Relaxed point defects in SiC (P3m1)

Each is one defect in a periodic cell, named by the atoms that it adds and removes. Nearby atoms may have rearranged, and its site needn't be the most stable one. Unless it was free, the lattice is the bulk crystal's, which may come from another functional.

One interstitial B atom (BC190Si190, charge +3), relaxed in r2SCAN:
381
Lattice="-10.7732 -7.997 0 1.539 -13.3283 0 -4.6171 2.6657 25.182" pbc="T T T"
Si -6.157 -15.994 -0.002
Si -3.078 -15.994 -0.002
Si -7.696 -13.329 -0.001
Si -4.617 -13.329 0
Si -1.538 -13.329 -0.001
Si -9.235 -10.663 -0.002
Si -6.157 -10.663 0
Si -3.078 -10.663 0
Si 0 -10.663 -0.002
Si -7.696 -7.996 -0.002
Si -4.618 -7.996 -0.001
Si -1.54 -7.997 -0.002
C -7.695 -18.659 1.879
C -9.235 -15.994 1.88
C -6.156 -15.993 1.88
C -3.078 -15.993 1.881
C -7.695 -13.328 1.881
C -4.617 -13.328 1.882
C -1.539 -13.328 1.881
C -9.234 -10.663 1.881
C -6.156 -10.662 1.882
C -3.079 -10.662 1.881
C 0 -10.663 1.881
C -10.773 -7.997 1.88
C -7.696 -7.997 1.881
C -4.618 -7.997 1.881
C -1.54 -7.997 1.881
C -6.157 -5.331 1.88
C -3.079 -5.331 1.88
C -0.001 -5.332 1.88
C -1.539 -2.665 1.88
Si -9.234 -19.548 2.512
Si -7.695 -16.882 2.511
Si -4.617 -16.882 2.512
Si -9.234 -14.217 2.512
Si -6.156 -14.216 2.513
Si -3.078 -14.216 2.513
Si -10.773 -11.551 2.512
Si -7.695 -11.551 2.513
Si -4.617 -11.55 2.513
Si -1.539 -11.551 2.513
Si -9.234 -8.885 2.513
Si -6.156 -8.885 2.513
Si -3.079 -8.885 2.513
Si 0 -8.885 2.512
Si -7.695 -6.219 2.512
Si -4.617 -6.219 2.512
Si -1.539 -6.219 2.512
Si -3.078 -3.553 2.512
Si -1.538 -0.888 2.512
C -9.234 -19.548 4.405
C -7.695 -16.883 4.405
C -9.234 -14.217 4.405
C -6.156 -14.216 4.406
C -3.078 -14.216 4.406
C -10.773 -11.55 4.406
C -7.696 -11.551 4.406
C -4.618 -11.55 4.406
C -1.539 -11.55 4.405
C -9.234 -8.885 4.406
C -6.157 -8.884 4.406
C -3.079 -8.884 4.405
C 0 -8.886 4.405
C -7.695 -6.22 4.405
C -4.617 -6.219 4.405
C -1.539 -6.219 4.405
C -6.156 -3.554 4.405
C -3.077 -3.553 4.405
C -1.538 -0.888 4.406
Si -7.695 -18.66 5.025
Si -9.234 -15.994 5.025
Si -6.156 -15.994 5.025
Si -10.773 -13.328 5.025
Si -7.696 -13.328 5.026
Si -4.617 -13.328 5.025
Si -1.538 -13.328 5.025
Si -9.234 -10.662 5.026
Si -6.157 -10.662 5.025
Si -3.078 -10.662 5.025
Si 0 -10.663 5.025
Si -10.773 -7.997 5.026
Si -7.695 -7.996 5.026
Si -4.617 -7.996 5.025
Si -1.539 -7.996 5.025
Si -6.156 -5.331 5.025
Si -3.078 -5.331 5.025
Si -4.617 -2.665 5.025
Si -1.539 -2.665 5.025
C -9.234 -15.994 6.916
C -6.156 -15.994 6.916
C -10.772 -13.327 6.918
C -7.696 -13.328 6.918
C -4.617 -13.328 6.916
C -1.538 -13.328 6.918
C -9.234 -10.662 6.919
C -6.157 -10.662 6.918
C -3.078 -10.662 6.916
C 0 -10.663 6.918
C -10.772 -7.997 6.919
C -7.695 -7.997 6.919
C -4.618 -7.996 6.918
C -1.539 -7.997 6.916
C -9.234 -5.332 6.918
C -6.156 -5.332 6.918
C -3.077 -5.331 6.916
C -4.617 -2.665 6.916
C -1.538 -2.665 6.918
Si -9.234 -17.771 7.539
Si -10.773 -15.106 7.539
Si -7.695 -15.106 7.539
Si -4.617 -15.105 7.539
Si -9.234 -12.439 7.541
Si -6.156 -12.44 7.539
Si -3.078 -12.439 7.539
Si 0.001 -12.44 7.541
Si -10.773 -9.774 7.54
Si -7.695 -9.774 7.54
Si -4.617 -9.774 7.539
Si -1.539 -9.774 7.539
Si -9.234 -7.108 7.54
Si -6.157 -7.109 7.541
Si -3.078 -7.108 7.539
Si -7.695 -4.442 7.539
Si -4.616 -4.443 7.539
Si -1.539 -4.443 7.539
Si -3.079 -1.777 7.539
C -9.234 -17.77 9.44
C -10.773 -15.105 9.439
C -7.695 -15.105 9.439
C -4.617 -15.105 9.44
C -9.234 -12.436 9.448
C -6.155 -12.44 9.44
C -3.077 -12.439 9.439
C -10.773 -9.773 9.447
C -7.695 -9.774 9.447
C -4.616 -9.774 9.44
C -1.539 -9.774 9.439
C -12.309 -7.109 9.448
C -9.234 -7.108 9.447
C -6.158 -7.11 9.447
C -3.078 -7.108 9.439
C -7.695 -4.442 9.44
C -4.617 -4.443 9.439
C -1.539 -4.443 9.44
C -3.079 -1.777 9.44
Si -6.151 -10.665 10.049
Si -9.234 -5.325 10.049
Si -1.543 -2.668 10.049
Si -10.774 -18.656 10.052
Si -9.234 -15.992 10.053
Si -6.156 -15.992 10.053
Si -10.775 -13.33 10.052
Si -7.693 -13.33 10.052
Si -4.615 -13.329 10.053
Si -9.234 -10.66 10.052
Si -3.076 -10.663 10.053
Si -10.771 -7.997 10.052
Si -7.696 -7.997 10.052
Si -4.614 -7.997 10.051
Si -1.538 -7.996 10.053
Si -6.155 -5.328 10.051
Si -3.079 -5.332 10.053
Si -4.618 -2.666 10.053
Si -3.08 0 10.052
C -10.774 -18.657 11.949
C -10.774 -13.33 11.95
C -7.694 -13.33 11.95
C -12.316 -10.664 11.95
C -6.152 -10.665 11.95
C -4.614 -7.996 11.949
C -1.539 -7.996 11.95
C -9.234 -5.325 11.95
C -6.154 -5.329 11.949
C -3.08 0.001 11.949
C -9.234 -15.992 11.951
C -6.156 -15.992 11.951
C -4.616 -13.328 11.951
C -9.234 -10.66 11.979
C -3.077 -10.662 11.951
C -10.771 -7.997 11.979
C -7.696 -7.997 11.978
C -3.079 -5.332 11.951
C -4.618 -2.665 11.951
Si -9.234 -8.884 12.535
Si -10.773 -16.877 12.572
Si -7.695 -16.874 12.573
Si -9.234 -14.217 12.571
Si -6.153 -14.217 12.573
Si -10.788 -11.561 12.56
Si -7.68 -11.561 12.56
Si -4.61 -11.554 12.573
Si -1.54 -11.549 12.571
Si -12.329 -8.892 12.56
Si -6.139 -8.892 12.56
Si -3.074 -8.886 12.572
Si -10.775 -6.2 12.56
Si -7.693 -6.2 12.56
Si -4.615 -6.218 12.571
Si -1.542 -6.222 12.572
Si -3.085 -3.557 12.573
Si -6.156 -3.55 12.573
Si -4.619 -0.89 12.573
C -10.773 -16.878 14.475
C -12.316 -14.218 14.475
C -9.234 -14.215 14.474
C -6.153 -14.217 14.475
C -10.791 -11.562 14.467
C -7.678 -11.561 14.467
C -4.614 -11.552 14.476
C -1.538 -11.551 14.474
C -12.33 -8.895 14.467
C -6.137 -8.895 14.467
C -3.074 -8.887 14.475
C -10.774 -6.198 14.467
C -7.694 -6.198 14.467
C -4.619 -6.22 14.474
C -9.234 -3.55 14.476
C -6.157 -3.55 14.475
C -3.081 -3.555 14.476
C -4.619 -0.89 14.475
C -9.234 -8.885 14.629
Si -9.234 -10.764 15.02
Si -10.861 -7.945 15.018
Si -7.607 -7.945 15.016
Si -10.786 -18.644 15.092
Si -12.312 -15.994 15.097
Si -9.236 -15.992 15.097
Si -10.779 -13.346 15.092
Si -7.689 -13.346 15.093
Si -4.616 -13.331 15.099
Si -12.327 -10.671 15.095
Si -6.141 -10.671 15.095
Si -3.076 -10.662 15.097
Si -4.598 -7.993 15.092
Si -9.234 -5.313 15.095
Si -6.144 -5.317 15.092
Si -3.079 -5.333 15.097
Si -7.693 -2.663 15.099
Si -4.62 -2.665 15.099
Si -3.097 0.004 15.092
B -9.231 -8.879 16.357
C -9.234 -10.534 16.943
C -10.66 -8.062 16.942
C -7.809 -8.062 16.942
C -12.313 -15.994 16.987
C -9.238 -15.985 16.988
C -10.771 -13.307 16.984
C -7.697 -13.306 16.984
C -4.606 -13.331 16.989
C -12.332 -10.675 16.988
C -6.136 -10.674 16.988
C -3.069 -10.664 16.988
C -4.638 -8.007 16.983
C -12.294 -5.344 16.983
C -9.235 -5.308 16.988
C -6.176 -5.344 16.984
C -3.085 -5.339 16.988
C -7.699 -2.654 16.989
C -4.625 -2.674 16.989
C -3.057 -0.011 16.984
Si -12.309 -17.772 17.625
Si -10.775 -15.103 17.625
Si -7.7 -15.101 17.626
Si -12.328 -12.456 17.63
Si -9.235 -12.464 17.631
Si -6.139 -12.455 17.631
Si -3.072 -12.439 17.626
Si -4.596 -9.78 17.63
Si -12.332 -7.097 17.63
Si -6.138 -7.098 17.629
Si -3.082 -7.112 17.625
Si -10.78 -4.422 17.63
Si -7.692 -4.421 17.631
Si -4.619 -4.45 17.626
Si -6.156 -1.777 17.626
Si -3.1 -1.785 17.63
Si -10.862 -9.827 17.694
Si -7.606 -9.828 17.695
Si -9.235 -7.003 17.696
C -12.308 -17.773 19.504
C -10.776 -15.101 19.504
C -7.697 -15.101 19.505
C -12.317 -12.443 19.507
C -9.235 -12.42 19.496
C -6.153 -12.442 19.508
C -13.854 -9.778 19.508
C -10.778 -9.777 19.527
C -7.692 -9.777 19.527
C -4.614 -9.777 19.507
C -12.295 -7.119 19.495
C -9.235 -7.104 19.527
C -6.175 -7.12 19.495
C -3.082 -7.113 19.504
C -10.774 -4.439 19.507
C -7.697 -4.44 19.508
C -4.622 -4.448 19.505
C -6.157 -1.778 19.507
C -4.612 0.886 19.505
Si -10.775 -16.879 20.15
Si -12.317 -14.221 20.15
Si -9.237 -14.219 20.144
Si -3.074 -8.889 20.15
Si -13.852 -6.219 20.144
Si -4.616 -6.222 20.143
Si -10.784 -11.565 20.162
Si -7.687 -11.565 20.163
Si -4.612 -11.555 20.151
Si -12.329 -8.889 20.162
Si -9.235 -8.887 20.163
Si -6.141 -8.889 20.162
Si -10.78 -6.206 20.163
Si -7.69 -6.206 20.163
Si -6.156 -3.552 20.151
Si -3.085 -3.559 20.151
Si -9.236 -3.548 20.152
Si -7.694 -0.892 20.151
Si -4.622 -0.891 20.151
C -10.773 -16.881 22.033
C -12.315 -14.218 22.033
C -9.236 -14.213 22.028
C -13.854 -11.553 22.034
C -10.775 -11.553 22.038
C -7.696 -11.554 22.038
C -4.616 -11.553 22.034
C -12.314 -8.886 22.038
C -9.235 -8.887 22.036
C -6.156 -8.887 22.038
C -3.078 -8.888 22.033
C -13.847 -6.223 22.028
C -10.775 -6.22 22.038
C -7.695 -6.22 22.038
C -4.622 -6.224 22.028
C -9.236 -3.554 22.034
C -6.157 -3.555 22.034
C -7.696 -0.89 22.034
C -4.618 -0.89 22.034
Si -12.311 -17.772 22.666
Si -10.776 -15.104 22.666
Si -12.317 -12.443 22.67
Si -9.235 -12.442 22.673
Si -6.153 -12.443 22.671
Si -13.856 -9.777 22.67
Si -10.776 -9.776 22.673
Si -7.694 -9.776 22.673
Si -4.613 -9.777 22.67
Si -12.314 -7.108 22.673
Si -9.235 -7.107 22.673
Si -6.155 -7.109 22.673
Si -3.079 -7.111 22.666
Si -10.774 -4.438 22.67
Si -7.696 -4.439 22.671
Si -4.62 -4.445 22.667
Si -9.235 -1.776 22.667
Si -6.157 -1.778 22.669
Si -4.616 0.886 22.667
C -13.853 -15.106 24.546
C -10.774 -15.105 24.546
C -12.313 -12.44 24.549
C -9.235 -12.44 24.549
C -6.156 -12.44 24.549
C -13.852 -9.775 24.549
C -10.773 -9.774 24.549
C -7.696 -9.775 24.549
C -4.617 -9.775 24.549
C -12.312 -7.109 24.549
C -9.235 -7.109 24.549
C -6.157 -7.109 24.549
C -13.851 -4.444 24.546
C -10.774 -4.443 24.549
C -7.697 -4.443 24.549
C -4.619 -4.444 24.547
C -9.236 -1.776 24.547
C -6.157 -1.778 24.548
C -4.616 0.888 24.547
Si -12.313 -15.994 25.177
Si -13.853 -13.329 25.179
Si -10.774 -2.665 25.179
Si -7.696 -2.665 25.179
Si -4.618 -2.667 25.179
Si -6.156 0 25.179
Si -4.617 2.665 25.179

One interstitial B atom (BC190Si190, charge +2, atomic moments summing to 0.5 μB), relaxed in r2SCAN:
381
Lattice="-10.7732 -7.997 0 1.539 -13.3283 0 -4.6171 2.6657 25.182" pbc="T T T"
Si -7.699 -18.658 0.007
Si -9.237 -15.999 0.007
Si -6.157 -16.004 0.007
Si -3.078 -16.001 0.006
Si -7.706 -13.347 0.028
Si -4.609 -13.348 0.028
Si -1.539 -13.332 0.005
Si 1.53 -13.326 0.007
Si -9.256 -10.663 0.027
Si -6.157 -10.664 0.02
Si -3.059 -10.663 0.027
Si 0.002 -10.663 0.007
Si -7.707 -7.981 0.028
Si -4.608 -7.981 0.027
Si -1.533 -7.993 0.007
Si -6.156 -5.33 0.005
Si -3.075 -5.328 0.006
Si -0.004 -5.332 0.005
Si -1.547 -2.665 0.006
C -7.696 -18.66 1.887
C -9.235 -15.995 1.887
C -6.157 -15.997 1.887
C -3.079 -15.997 1.886
C -7.697 -13.332 1.896
C -4.617 -13.332 1.896
C -1.543 -13.328 1.885
C -9.238 -10.663 1.896
C -6.157 -10.663 1.889
C -3.077 -10.663 1.896
C -0.001 -10.663 1.887
C -10.776 -7.997 1.887
C -7.698 -7.996 1.896
C -4.616 -7.995 1.896
C -1.538 -7.996 1.887
C -6.156 -5.335 1.885
C -3.077 -5.331 1.886
C 0.001 -5.33 1.885
C -1.542 -2.665 1.886
Si -9.235 -19.547 2.526
Si -7.697 -16.884 2.526
Si -4.617 -16.884 2.525
Si -9.238 -14.22 2.53
Si -6.157 -14.223 2.531
Si -3.076 -14.222 2.53
Si -10.779 -11.552 2.529
Si -7.699 -11.553 2.532
Si -4.615 -11.553 2.532
Si -1.536 -11.553 2.53
Si -9.24 -8.883 2.531
Si -6.157 -8.883 2.532
Si -3.074 -8.883 2.531
Si 0 -8.886 2.526
Si -7.697 -6.216 2.53
Si -4.616 -6.216 2.529
Si -1.539 -6.219 2.525
Si -3.079 -3.555 2.525
Si -1.541 -0.889 2.525
C -9.235 -19.548 4.412
C -7.696 -16.883 4.412
C -9.236 -14.217 4.414
C -6.157 -14.218 4.415
C -3.078 -14.218 4.414
C -10.775 -11.551 4.414
C -7.696 -11.552 4.415
C -4.618 -11.552 4.415
C -1.539 -11.552 4.414
C -9.236 -8.885 4.415
C -6.157 -8.886 4.415
C -3.078 -8.885 4.415
C -0.001 -8.886 4.412
C -7.695 -6.219 4.414
C -4.617 -6.219 4.414
C -1.539 -6.22 4.411
C -6.157 -3.555 4.411
C -3.079 -3.555 4.412
C -1.541 -0.889 4.411
Si -7.696 -18.66 5.042
Si -9.235 -15.995 5.042
Si -6.157 -15.997 5.042
Si -10.775 -13.329 5.043
Si -7.696 -13.33 5.043
Si -4.617 -13.331 5.043
Si -1.539 -13.33 5.043
Si -9.236 -10.663 5.043
Si -6.157 -10.663 5.044
Si -3.078 -10.663 5.043
Si 0 -10.663 5.042
Si -10.776 -7.997 5.042
Si -7.697 -7.997 5.043
Si -4.617 -7.996 5.043
Si -1.538 -7.997 5.042
Si -6.156 -5.331 5.043
Si -3.078 -5.331 5.042
Si -4.618 -2.668 5.042
Si -1.541 -2.666 5.042
C -9.235 -15.995 6.924
C -6.157 -15.995 6.924
C -10.774 -13.329 6.924
C -7.696 -13.329 6.924
C -4.618 -13.329 6.924
C -1.54 -13.329 6.924
C -9.235 -10.663 6.924
C -6.157 -10.664 6.925
C -3.079 -10.663 6.924
C -0.001 -10.663 6.924
C -10.774 -7.998 6.924
C -7.696 -7.998 6.924
C -4.617 -7.998 6.924
C -1.539 -7.997 6.924
C -9.235 -5.332 6.924
C -6.157 -5.332 6.924
C -3.078 -5.332 6.924
C -4.618 -2.667 6.923
C -1.54 -2.666 6.924
Si -9.235 -17.772 7.557
Si -10.774 -15.106 7.557
Si -7.696 -15.107 7.557
Si -4.618 -15.107 7.557
Si -9.235 -12.441 7.557
Si -6.157 -12.441 7.557
Si -3.079 -12.441 7.557
Si -0.001 -12.441 7.557
Si -10.775 -9.775 7.557
Si -7.696 -9.775 7.557
Si -4.618 -9.775 7.557
Si -1.539 -9.775 7.557
Si -9.235 -7.109 7.557
Si -6.157 -7.109 7.557
Si -3.078 -7.109 7.557
Si -7.696 -4.444 7.557
Si -4.618 -4.444 7.557
Si -1.54 -4.444 7.557
Si -3.079 -1.778 7.557
C -9.235 -17.772 9.448
C -10.774 -15.106 9.447
C -7.696 -15.107 9.448
C -4.618 -15.107 9.447
C -9.235 -12.441 9.448
C -6.157 -12.441 9.448
C -3.079 -12.441 9.448
C -10.774 -9.775 9.447
C -7.696 -9.775 9.448
C -4.618 -9.775 9.448
C -1.54 -9.775 9.448
C -12.313 -7.109 9.447
C -9.235 -7.109 9.447
C -6.157 -7.109 9.448
C -3.079 -7.109 9.447
C -7.696 -4.444 9.447
C -4.618 -4.444 9.447
C -1.54 -4.444 9.447
C -3.079 -1.778 9.447
Si -10.774 -18.66 10.07
Si -9.235 -15.995 10.07
Si -6.157 -15.995 10.071
Si -10.774 -13.329 10.07
Si -7.696 -13.329 10.071
Si -4.618 -13.329 10.07
Si -9.235 -10.663 10.07
Si -6.157 -10.663 10.07
Si -3.079 -10.663 10.07
Si -10.774 -7.998 10.07
Si -7.696 -7.998 10.07
Si -4.617 -7.998 10.071
Si -1.54 -7.998 10.071
Si -9.235 -5.332 10.07
Si -6.157 -5.332 10.07
Si -3.079 -5.332 10.07
Si -4.618 -2.667 10.07
Si -1.54 -2.667 10.07
Si -3.079 -0.001 10.07
C -10.774 -18.66 11.958
C -9.235 -15.994 11.958
C -6.157 -15.994 11.958
C -10.774 -13.329 11.958
C -7.696 -13.329 11.958
C -4.618 -13.329 11.958
C -12.313 -10.664 11.958
C -9.235 -10.664 11.958
C -6.157 -10.663 11.958
C -3.079 -10.663 11.958
C -10.774 -7.998 11.957
C -7.695 -7.997 11.958
C -4.617 -7.997 11.958
C -1.54 -7.997 11.958
C -9.235 -5.331 11.958
C -6.157 -5.332 11.958
C -3.079 -5.332 11.958
C -4.618 -2.666 11.958
C -3.079 -0.001 11.958
Si -10.774 -16.882 12.584
Si -7.696 -16.882 12.585
Si -9.235 -14.217 12.585
Si -6.157 -14.217 12.585
Si -10.774 -11.552 12.584
Si -7.695 -11.552 12.584
Si -4.618 -11.552 12.585
Si -1.54 -11.551 12.584
Si -12.313 -8.886 12.583
Si -9.234 -8.886 12.583
Si -6.156 -8.886 12.584
Si -3.079 -8.886 12.585
Si -10.774 -6.22 12.583
Si -7.695 -6.22 12.584
Si -4.618 -6.22 12.585
Si -1.54 -6.22 12.585
Si -6.157 -3.555 12.585
Si -3.08 -3.555 12.584
Si -4.619 -0.889 12.584
C -10.774 -16.881 14.481
C -12.313 -14.217 14.482
C -9.235 -14.217 14.482
C -6.157 -14.217 14.482
C -10.774 -11.553 14.481
C -7.695 -11.553 14.481
C -4.618 -11.552 14.482
C -1.541 -11.551 14.481
C -12.314 -8.886 14.48
C -9.234 -8.887 14.48
C -6.155 -8.887 14.481
C -3.078 -8.886 14.482
C -10.774 -6.219 14.48
C -7.695 -6.22 14.481
C -4.618 -6.221 14.482
C -9.234 -3.553 14.481
C -6.157 -3.555 14.482
C -3.08 -3.556 14.481
C -4.62 -0.889 14.481
Si -10.775 -18.658 15.094
Si -12.313 -15.994 15.1
Si -9.235 -15.994 15.099
Si -10.774 -13.33 15.099
Si -7.696 -13.33 15.1
Si -4.619 -13.329 15.1
Si -12.315 -10.665 15.094
Si -9.234 -10.665 15.094
Si -6.157 -10.664 15.098
Si -3.08 -10.663 15.099
Si -10.774 -7.998 15.092
Si -7.694 -7.998 15.094
Si -4.617 -7.998 15.1
Si -9.234 -5.33 15.094
Si -6.156 -5.332 15.099
Si -3.08 -5.332 15.1
Si -7.695 -2.666 15.1
Si -4.619 -2.667 15.099
Si -3.082 -0.001 15.094
C -12.313 -15.994 16.994
C -9.235 -15.994 16.994
C -10.774 -13.331 16.995
C -7.696 -13.331 16.995
C -4.62 -13.329 16.995
C -12.316 -10.667 16.988
C -9.233 -10.667 16.988
C -6.157 -10.665 16.994
C -3.08 -10.663 16.995
C -10.774 -7.998 16.99
C -7.692 -7.999 16.988
C -4.617 -7.998 16.994
C -12.314 -5.328 16.988
C -9.234 -5.328 16.988
C -6.156 -5.332 16.995
C -3.08 -5.333 16.994
C -7.695 -2.666 16.995
C -4.619 -2.667 16.994
C -3.084 -0.002 16.988
Si -12.316 -17.77 17.61
Si -10.775 -15.109 17.614
Si -7.695 -15.108 17.614
Si -12.314 -12.445 17.61
Si -9.235 -12.445 17.61
Si -6.159 -12.441 17.614
Si -3.083 -12.44 17.61
Si -10.775 -9.784 17.589
Si -7.695 -9.776 17.603
Si -4.62 -9.775 17.614
Si -12.321 -7.105 17.589
Si -9.228 -7.106 17.589
Si -6.154 -7.109 17.61
Si -3.079 -7.11 17.613
Si -10.774 -4.443 17.603
Si -7.694 -4.442 17.61
Si -4.617 -4.444 17.614
Si -6.157 -1.777 17.614
Si -3.081 -1.779 17.603
C -12.318 -17.77 19.51
C -10.773 -15.113 19.512
C -7.695 -15.113 19.511
C -12.314 -12.447 19.509
C -9.235 -12.447 19.509
C -6.163 -12.441 19.511
C -13.85 -9.774 19.506
C -10.775 -9.795 19.486
C -7.701 -9.774 19.506
C -4.624 -9.775 19.512
C -12.33 -7.101 19.486
C -9.22 -7.101 19.486
C -6.154 -7.108 19.51
C -3.08 -7.11 19.508
C -10.774 -4.448 19.506
C -7.692 -4.441 19.509
C -4.615 -4.441 19.512
C -6.155 -1.775 19.511
C -4.624 0.889 19.509
Si -10.776 -16.891 20.129
Si -12.313 -14.226 20.134
Si -9.233 -14.226 20.134
Si -10.775 -11.567 20.118
Si -7.702 -11.552 20.129
Si -4.627 -11.552 20.134
Si -12.301 -8.88 20.069
Si -9.249 -8.88 20.07
Si -6.163 -8.884 20.129
Si -3.087 -8.884 20.134
Si -13.865 -6.216 20.119
Si -10.775 -6.237 20.07
Si -7.685 -6.215 20.119
Si -4.613 -6.218 20.134
Si -9.234 -3.562 20.129
Si -6.153 -3.551 20.134
Si -3.074 -3.555 20.129
Si -7.697 -0.891 20.135
Si -4.616 -0.887 20.129
B -10.778 -8.002 21.781
C -10.771 -16.916 22.034
C -12.309 -14.235 22.035
C -9.231 -14.233 22.035
C -10.774 -11.591 22.029
C -4.634 -11.551 22.035
C -13.828 -11.534 22.034
C -7.72 -11.534 22.034
C -6.188 -8.876 22.034
C -3.097 -8.884 22.035
C -12.209 -8.828 22.015
C -9.342 -8.827 22.016
C -10.776 -6.344 22.016
C -13.886 -6.205 22.029
C -7.667 -6.203 22.029
C -4.608 -6.21 22.035
C -9.242 -3.586 22.034
C -6.148 -3.545 22.035
C -7.697 -0.891 22.035
C -4.591 -0.88 22.034
Si -12.335 -17.755 22.67
Si -10.768 -15.119 22.666
Si -12.319 -12.469 22.67
Si -9.227 -12.468 22.67
Si -6.167 -12.438 22.666
Si -13.857 -9.778 22.686
Si -7.693 -9.779 22.686
Si -4.633 -9.776 22.666
Si -6.132 -7.102 22.67
Si -3.08 -7.11 22.667
Si -10.775 -4.439 22.686
Si -7.679 -4.424 22.67
Si -4.612 -4.433 22.666
Si -9.234 -1.789 22.666
Si -6.15 -1.773 22.665
Si -4.646 0.892 22.67
Si -10.774 -9.917 22.759
Si -12.435 -7.039 22.759
Si -9.116 -7.04 22.758
C -6.153 -1.774 24.55
C -13.853 -15.107 24.552
C -10.773 -15.114 24.551
C -12.312 -12.446 24.554
C -9.236 -12.447 24.554
C -6.164 -12.44 24.55
C -13.839 -9.767 24.556
C -10.775 -9.787 24.586
C -7.711 -9.768 24.556
C -4.626 -9.774 24.55
C -12.324 -7.104 24.586
C -9.226 -7.104 24.586
C -6.154 -7.106 24.554
C -10.774 -4.46 24.556
C -13.858 -4.443 24.554
C -7.692 -4.441 24.553
C -4.613 -4.439 24.55
C -9.234 -1.784 24.55
C -4.624 0.89 24.554

One interstitial Be atom (BeC90Si90, charge +1, atomic moments summing to 0.2 μB), relaxed in r2SCAN:
181
Lattice="9.2341 0 0 4.6171 7.997 0 0 0 25.182" pbc="T T T"
Si 1.537 2.658 0.007
Si 4.617 2.658 0.008
Si 7.694 2.658 0.008
Si 3.076 5.323 0.009
Si 6.156 5.323 0.009
Si 9.233 5.323 0.008
Si 4.616 7.989 0.009
Si 7.694 7.988 0.007
Si 10.772 7.989 0.009
C 1.541 2.663 1.893
C 4.619 2.663 1.894
C 7.697 2.663 1.894
C 3.08 5.328 1.895
C 6.158 5.328 1.894
C 9.236 5.328 1.894
C 4.619 7.994 1.894
C 7.697 7.994 1.893
C 10.775 7.994 1.894
Si 3.082 1.777 2.52
Si 6.161 1.777 2.521
Si 9.239 1.777 2.521
Si 4.622 4.442 2.521
Si 7.7 4.442 2.52
Si 10.777 4.443 2.521
Si 6.161 7.108 2.521
Si 9.239 7.108 2.521
Si 12.317 7.109 2.521
C 3.085 1.782 4.416
C 6.163 1.782 4.416
C 9.241 1.783 4.416
C 4.624 4.448 4.416
C 7.702 4.448 4.415
C 10.78 4.448 4.416
C 6.163 7.113 4.416
C 9.241 7.114 4.416
C 12.32 7.114 4.416
Si 0.005 0.003 5.033
Si 3.082 0.003 5.033
Si 6.16 0.003 5.033
Si 1.543 2.669 5.033
Si 4.621 2.669 5.033
Si 7.699 2.669 5.033
Si 3.082 5.334 5.034
Si 6.161 5.334 5.033
Si 9.238 5.334 5.033
C 0.002 0.004 6.924
C 3.08 0.004 6.925
C 6.158 0.004 6.924
C 1.541 2.669 6.925
C 4.619 2.669 6.925
C 7.697 2.669 6.925
C 3.08 5.334 6.925
C 6.158 5.334 6.925
C 9.236 5.334 6.925
Si 1.539 0.89 7.55
Si 4.616 0.891 7.55
Si 7.695 0.89 7.548
Si 9.234 3.555 7.549
Si 4.617 6.222 7.549
Si 7.694 6.223 7.549
Si 10.772 6.222 7.548
Si 3.078 3.556 7.55
Si 6.155 3.555 7.55
C 7.692 0.89 9.448
C 4.614 6.221 9.448
C 10.77 6.221 9.447
C 1.536 0.89 9.452
C 4.614 0.89 9.452
C 3.075 3.555 9.452
C 6.151 3.555 9.452
C 9.233 3.555 9.451
C 7.692 6.224 9.451
Si 3.078 0.007 10.064
Si 6.157 0.003 10.058
Si 9.233 0.004 10.06
Si 1.541 2.669 10.064
Si 4.615 2.669 10.064
Si 7.695 2.67 10.059
Si 6.156 5.336 10.059
Si 9.234 5.336 10.058
Si 12.312 5.338 10.059
C 3.081 0.013 11.972
C 6.161 0.008 11.955
C 9.235 0.009 11.956
C 1.544 2.675 11.972
C 4.617 2.674 11.972
C 7.698 2.676 11.954
C 6.159 5.342 11.954
C 9.236 5.341 11.952
C 12.314 5.344 11.955
Si 3.083 1.79 12.583
Si 6.168 1.785 12.572
Si 9.232 1.787 12.573
Si 4.622 4.464 12.572
Si 7.701 4.456 12.578
Si 10.778 4.465 12.572
Si 6.155 7.118 12.573
Si 9.247 7.117 12.573
Si 12.317 7.121 12.582
C 3.088 1.799 14.543
C 6.178 1.787 14.473
C 9.229 1.79 14.475
C 4.624 4.478 14.473
C 7.704 4.462 14.48
C 10.782 4.479 14.475
C 6.153 7.119 14.476
C 9.258 7.119 14.476
C 12.32 7.127 14.484
Si 10.706 2.725 15.05
Si 7.703 7.93 15.049
Si 6.17 0.013 15.116
Si 9.232 0.012 15.115
Si 4.7 2.725 15.054
Si 7.697 2.684 15.113
Si 6.162 5.342 15.113
Si 9.237 5.344 15.111
Si 12.32 5.356 15.116
Be 3.082 1.79 16.381
C 6.174 0.001 17.003
C 9.223 0.002 17
C 3.079 0.058 16.981
C 1.581 2.651 16.981
C 4.576 2.651 16.984
C 7.697 2.67 16.995
C 6.153 5.344 16.996
C 9.24 5.342 16.995
C 12.315 5.357 17.003
Si 7.701 0.898 17.642
Si 6.168 3.564 17.632
Si 9.222 3.558 17.641
Si 4.623 6.228 17.642
Si 7.691 6.214 17.643
Si 10.768 6.222 17.647
Si 4.688 0.844 17.702
Si 1.463 0.85 17.701
Si 3.07 3.643 17.702
C 1.533 0.88 19.543
C 4.617 0.878 19.543
C 7.69 0.879 19.523
C 3.074 3.55 19.543
C 6.143 3.541 19.51
C 9.239 3.543 19.515
C 4.612 6.211 19.523
C 7.692 6.22 19.516
C 10.77 6.212 19.524
Si 7.689 4.43 20.145
Si 3.074 1.766 20.17
Si 6.156 1.767 20.171
Si 9.221 1.768 20.166
Si 4.615 4.436 20.172
Si 10.762 4.438 20.171
Si 6.148 7.089 20.167
Si 9.232 7.089 20.171
Si 12.305 7.096 20.167
C 7.685 4.421 22.039
C 3.068 1.756 22.052
C 6.149 1.758 22.054
C 9.223 1.758 22.051
C 4.609 4.424 22.055
C 10.763 4.423 22.054
C 6.147 7.087 22.052
C 9.224 7.086 22.054
C 12.303 7.089 22.054
Si 1.531 0.871 22.681
Si 4.611 0.871 22.682
Si 7.689 0.871 22.684
Si 3.072 3.538 22.682
Si 6.151 3.538 22.681
Si 9.226 3.538 22.679
Si 4.611 6.204 22.685
Si 7.688 6.201 22.679
Si 10.767 6.203 22.684
C 1.536 0.878 24.564
C 4.613 0.878 24.564
C 7.691 0.878 24.567
C 3.074 3.543 24.564
C 6.153 3.544 24.564
C 9.229 3.545 24.562
C 4.613 6.209 24.567
C 7.691 6.208 24.562
C 10.769 6.209 24.566
